Relaxed structures from a DFT study of gaseous ZrCl3I; name: trichloroiodozirconium

They can include metastable forms and fragments. An ion may have rearranged or come apart. Learned potentials proposed many of the starting structures.

The cation of ZrCl3I (3 Cl, 1 I and 1 Zr atoms, charge +1, doublet), relaxed in ωB97X-D3(BJ):
5
pbc="F F F"
Zr 0.304 -0.092 0.025
Cl 0.697 -2.323 0.175
Cl -0.256 0.705 -2.052
Cl 1.657 1.226 1.283
I -2.403 0.485 0.57

The anion of ZrCl3I (3 Cl, 1 I and 1 Zr atoms, charge -1, doublet), relaxed in ωB97X-D3(BJ):
5
pbc="F F F"
Zr 0.085 -0.015 -0.029
Cl 0.348 -2.412 -0.103
Cl 0.51 0.628 -2.317
Cl 1.42 1.565 1.214
I -2.362 0.233 1.235
